Relaxed crystal structures

MnCo6ZnH2 (Fm-3m), relaxed in PBE:
{"group": "Fm-3m", "cell": {"a": 7.205}, "sites": [["Mn", "4a", 0, 0, 0], ["Zn", "4b", 0.5, 0.5, 0.5], ["H", "8c", 0.25, 0.25, 0.25], ["Co", "24d", 0, 0.25, 0.25]]}
